Relaxed structures: ScBiS3

A uniaxial stress strained ScBiS3 along [1-100]. Positive strain is tensile. Indices refer to the conventional cell of the ordered crystal (R3c). The atoms and the rest of the lattice relaxed, so that the only stress is the imposed one.

ScBiS3 (R3c), relaxed in r2SCANh:
{"group": "R3c", "cell": {"a": 6.828, "c": 17.792}, "sites": [["Bi", "6a", 0, 0, 0.0002], ["S", "18b", 0.0626, 0.3491, 0.2721], ["Sc", "6a", 0, 0, 0.1995]]}

ScBiS3 (R3c), -1.6% uniaxial strain along [1-100], relaxed in HSE06:
{"group": "Cc", "cell": {"a": 11.636, "b": 6.872, "c": 7.113, "beta": 123.02}, "sites": [["Bi", "4a", 0.2489, 0.2485, 0.496], ["S", "4a", 0.0077, 0.4339, 0.1821], ["S", "4a", 0.1219, 0.0404, 0.6863], ["S", "4a", 0.3038, 0.3634, 0.1843], ["Sc", "4a", 0.0515, 0.2511, 0.9031]]}

ScBiS3 (R3c), -1.6% uniaxial strain along [1-100], relaxed in PBEsol:
{"group": "Cc", "cell": {"a": 11.533, "b": 6.811, "c": 7.041, "beta": 122.96}, "sites": [["Bi", "4a", 0.2511, 0.2502, 0.5051], ["S", "4a", 0.006, 0.4354, 0.1797], ["S", "4a", 0.1203, 0.0428, 0.6824], ["S", "4a", 0.3043, 0.3642, 0.1804], ["Sc", "4a", 0.0522, 0.2509, 0.9041]]}

ScBiS3 (R3c), -1.6% uniaxial strain along [1-100], relaxed in r2SCAN:
{"group": "Cc", "cell": {"a": 11.642, "b": 6.873, "c": 7.116, "beta": 122.97}, "sites": [["Bi", "4a", 0.2503, 0.2494, 0.5016], ["S", "4a", 0.0063, 0.4342, 0.181], ["S", "4a", 0.1216, 0.0423, 0.6843], ["S", "4a", 0.3041, 0.3647, 0.1822], ["Sc", "4a", 0.0515, 0.2509, 0.9026]]}

ScBiS3 (R3c), -1.6% uniaxial strain along [1-100], relaxed in r2SCANh:
{"group": "Cc", "cell": {"a": 11.638, "b": 6.872, "c": 7.109, "beta": 123.03}, "sites": [["Bi", "4a", 0.2499, 0.2488, 0.4992], ["S", "4a", 0.0069, 0.4342, 0.1814], ["S", "4a", 0.1217, 0.0413, 0.6854], ["S", "4a", 0.304, 0.364, 0.1833], ["Sc", "4a", 0.0514, 0.251, 0.9024]]}

ScBiS3 (R3c), -0.8% uniaxial strain along [1-100], relaxed in HSE06:
{"group": "Cc", "cell": {"a": 11.731, "b": 6.85, "c": 7.119, "beta": 123.31}, "sites": [["Bi", "4a", 0.2488, 0.2492, 0.4959], ["S", "4a", 0.0088, 0.4329, 0.1833], ["S", "4a", 0.1216, 0.0417, 0.6854], ["S", "4a", 0.3035, 0.3623, 0.1844], ["Sc", "4a", 0.0511, 0.2506, 0.9027]]}

ScBiS3 (R3c), +0.8% uniaxial strain along [1-100], relaxed in HSE06:
{"group": "Cc", "cell": {"a": 11.92, "b": 6.805, "c": 7.132, "beta": 123.84}, "sites": [["Bi", "4a", 0.2483, 0.251, 0.4958], ["S", "4a", 0.0113, 0.4309, 0.1858], ["S", "4a", 0.1209, 0.0445, 0.6836], ["S", "4a", 0.3029, 0.3602, 0.1847], ["Sc", "4a", 0.0504, 0.2494, 0.9019]]}

ScBiS3 (R3c), +0.8% uniaxial strain along [1-100], relaxed in PBEsol:
{"group": "Cc", "cell": {"a": 11.815, "b": 6.745, "c": 7.061, "beta": 123.96}, "sites": [["Bi", "4a", 0.2523, 0.2499, 0.5063], ["S", "4a", 0.0083, 0.4324, 0.1815], ["S", "4a", 0.1198, 0.0474, 0.6802], ["S", "4a", 0.303, 0.3615, 0.1813], ["Sc", "4a", 0.0504, 0.2495, 0.9024]]}

ScBiS3 (R3c), +0.8% uniaxial strain along [1-100], relaxed in r2SCAN:
{"group": "Cc", "cell": {"a": 11.926, "b": 6.808, "c": 7.136, "beta": 123.88}, "sites": [["Bi", "4a", 0.2506, 0.2505, 0.5019], ["S", "4a", 0.0094, 0.4313, 0.1837], ["S", "4a", 0.1208, 0.0465, 0.6819], ["S", "4a", 0.3031, 0.3618, 0.183], ["Sc", "4a", 0.0501, 0.2495, 0.9012]]}

ScBiS3 (R3c), +0.8% uniaxial strain along [1-100], relaxed in r2SCANh:
{"group": "Cc", "cell": {"a": 11.922, "b": 6.805, "c": 7.128, "beta": 123.89}, "sites": [["Bi", "4a", 0.2495, 0.2508, 0.4993], ["S", "4a", 0.0104, 0.4311, 0.1848], ["S", "4a", 0.1208, 0.0456, 0.6827], ["S", "4a", 0.303, 0.3609, 0.1838], ["Sc", "4a", 0.0501, 0.2494, 0.9011]]}

ScBiS3 (R3c), +1.6% uniaxial strain along [1-100], relaxed in HSE06:
{"group": "Cc", "cell": {"a": 12.015, "b": 6.783, "c": 7.138, "beta": 124.08}, "sites": [["Bi", "4a", 0.248, 0.252, 0.4959], ["S", "4a", 0.0126, 0.43, 0.1869], ["S", "4a", 0.1206, 0.0458, 0.6826], ["S", "4a", 0.3026, 0.3591, 0.1848], ["Sc", "4a", 0.0501, 0.2487, 0.9014]]}

ScBiS3 (R3c), +1.6% uniaxial strain along [1-100], relaxed in PBEsol:
{"group": "Cc", "cell": {"a": 11.909, "b": 6.722, "c": 7.069, "beta": 124.28}, "sites": [["Bi", "4a", 0.2526, 0.2499, 0.5067], ["S", "4a", 0.0092, 0.4314, 0.1822], ["S", "4a", 0.1197, 0.0489, 0.6795], ["S", "4a", 0.3026, 0.3606, 0.1816], ["Sc", "4a", 0.0499, 0.2491, 0.9018]]}

ScBiS3 (R3c), +1.6% uniaxial strain along [1-100], relaxed in r2SCAN:
{"group": "Cc", "cell": {"a": 12.021, "b": 6.787, "c": 7.143, "beta": 124.17}, "sites": [["Bi", "4a", 0.2504, 0.2511, 0.502], ["S", "4a", 0.0105, 0.4304, 0.1847], ["S", "4a", 0.1205, 0.0478, 0.681], ["S", "4a", 0.3028, 0.3607, 0.1834], ["Sc", "4a", 0.0497, 0.249, 0.9007]]}

ScBiS3 (R3c), +1.6% uniaxial strain along [1-100], relaxed in r2SCANh:
{"group": "Cc", "cell": {"a": 12.017, "b": 6.783, "c": 7.134, "beta": 124.16}, "sites": [["Bi", "4a", 0.2492, 0.2517, 0.4994], ["S", "4a", 0.0116, 0.4301, 0.1859], ["S", "4a", 0.1205, 0.0469, 0.6817], ["S", "4a", 0.3028, 0.3598, 0.1841], ["Sc", "4a", 0.0498, 0.2488, 0.9006]]}

ScBiS3 (R3c), +1.6% uniaxial strain along [1-100], other dimensions held, relaxed in HSE06:
{"group": "Cc", "cell": {"a": 12.015, "b": 6.827, "c": 7.161, "beta": 124.01}, "sites": [["Bi", "4a", 0.247, 0.2517, 0.4929], ["S", "4a", 0.0129, 0.4311, 0.187], ["S", "4a", 0.1206, 0.044, 0.6841], ["S", "4a", 0.3029, 0.3586, 0.1859], ["Sc", "4a", 0.0505, 0.2489, 0.9019]]}

ScBiS3 (R3c), +1.6% uniaxial strain along [1-100], other dimensions held, relaxed in PBEsol:
{"group": "Cc", "cell": {"a": 11.909, "b": 6.767, "c": 7.089, "beta": 124.05}, "sites": [["Bi", "4a", 0.2515, 0.2503, 0.5041], ["S", "4a", 0.0093, 0.4315, 0.1829], ["S", "4a", 0.12, 0.0473, 0.6806], ["S", "4a", 0.3028, 0.3607, 0.1819], ["Sc", "4a", 0.0502, 0.2493, 0.9022]]}

ScBiS3 (R3c), +1.6% uniaxial strain along [1-100], other dimensions held, relaxed in r2SCAN:
{"group": "Cc", "cell": {"a": 12.021, "b": 6.831, "c": 7.165, "beta": 124.0}, "sites": [["Bi", "4a", 0.2493, 0.2512, 0.499], ["S", "4a", 0.0108, 0.4309, 0.1852], ["S", "4a", 0.1206, 0.0462, 0.6823], ["S", "4a", 0.303, 0.3605, 0.184], ["Sc", "4a", 0.0501, 0.2492, 0.9011]]}

ScBiS3 (R3c), +1.6% uniaxial strain along [1-100], other dimensions held, relaxed in r2SCANh:
{"group": "Cc", "cell": {"a": 12.017, "b": 6.829, "c": 7.157, "beta": 124.03}, "sites": [["Bi", "4a", 0.2482, 0.2515, 0.4962], ["S", "4a", 0.012, 0.431, 0.1863], ["S", "4a", 0.1206, 0.0451, 0.6832], ["S", "4a", 0.303, 0.3594, 0.1849], ["Sc", "4a", 0.0501, 0.2491, 0.9011]]}
